Relaxed structures: In0.875Ga0.125As/In0.75Ga0.25As0.5P0.5 on InP(001)

Each layer is strained to the substrate's lattice, and an alloy is one quasirandom cell.

A superlattice of the two layers (As36Ga9In39P12), relaxed in r2SCAN:
96
Lattice="8.3226 0 0 0 8.3226 0 0 0 36.1546" pbc="T T T"
In 8.288 0.032 0.747
In 8.306 4.13 0.725
In 4.192 0.07 0.787
Ga 4.187 4.09 0.787
As 2.166 4.105 2.21
As 6.165 4.14 2.245
As 2.067 0.041 2.297
As 6.253 0.011 2.355
In 2.096 6.216 3.783
In 6.227 6.209 3.844
In 2.086 2.097 3.904
In 6.24 2.106 3.884
As 0.014 6.228 5.38
As 4.146 6.237 5.402
As 4.179 2.077 5.472
As 8.307 2.084 5.47
In 4.182 4.185 7.003
In 8.301 4.19 7.005
In 4.181 8.29 7.01
In 8.299 8.285 7.014
As 2.082 4.161 8.525
As 6.24 4.259 8.617
As 6.228 8.215 8.649
As 2.089 8.32 8.558
In 2.103 2.099 10.105
In 6.226 2.094 10.103
In 2.098 6.221 10.103
Ga 6.226 6.217 10.105
As 8.226 6.227 11.533
As 0.005 2.087 11.637
As 4.256 6.145 11.607
As 4.163 2.177 11.713
Ga 4.183 4.191 13.129
In 4.172 8.291 13.128
In 8.312 8.288 13.134
In 8.309 4.188 13.174
As 2.204 4.207 14.61
As 6.122 4.176 14.636
As 2.082 8.279 14.686
As 6.24 8.311 14.693
In 2.129 2.097 16.179
In 6.195 2.088 16.21
In 2.125 6.227 16.3
In 6.202 6.238 16.25
As 0.004 2.117 17.698
As 4.157 1.992 17.836
As 8.298 6.203 17.798
As 4.193 6.336 17.917
Ga 4.184 0.036 19.319
In 8.296 0.04 19.278
In 4.214 4.132 19.344
In 8.254 4.114 19.367
As 2.173 0.021 20.722
As 6.145 0.119 20.818
As 2.085 4.154 20.825
P 6.218 4.042 20.903
In 6.22 6.213 22.25
Ga 6.191 2.121 22.316
In 2.106 6.274 22.313
In 2.129 2.063 22.352
P 8.208 2.086 23.61
P 8.306 6.239 23.686
P 4.27 2.097 23.8
As 4.185 6.235 23.895
In 8.253 0.02 25.084
Ga 4.234 0.075 25.138
In 8.306 4.143 25.129
Ga 4.187 4.093 25.19
As 2.167 0.03 26.482
P 6.151 0.018 26.518
P 2.183 4.133 26.511
P 6.145 4.146 26.543
In 6.223 2.067 28.018
In 2.149 6.214 28.013
In 6.18 6.259 27.975
In 2.091 2.11 28.06
P 8.302 2.084 29.469
As 8.301 6.233 29.493
As 4.174 2.001 29.634
As 4.192 6.33 29.667
In 8.299 0.06 31.005
In 8.242 4.094 31.013
Ga 4.185 0.026 31.082
In 4.23 4.146 31.121
As 2.167 0.022 32.471
As 2.044 4.154 32.514
As 6.155 0.112 32.566
P 6.268 4.052 32.628
Ga 6.215 2.132 34.041
In 6.258 6.209 33.998
In 2.065 6.251 34.03
In 2.111 2.089 34.073
P 8.212 2.069 35.369
P 4.272 2.185 35.482
P 8.315 6.257 35.476
As 4.17 6.14 35.575
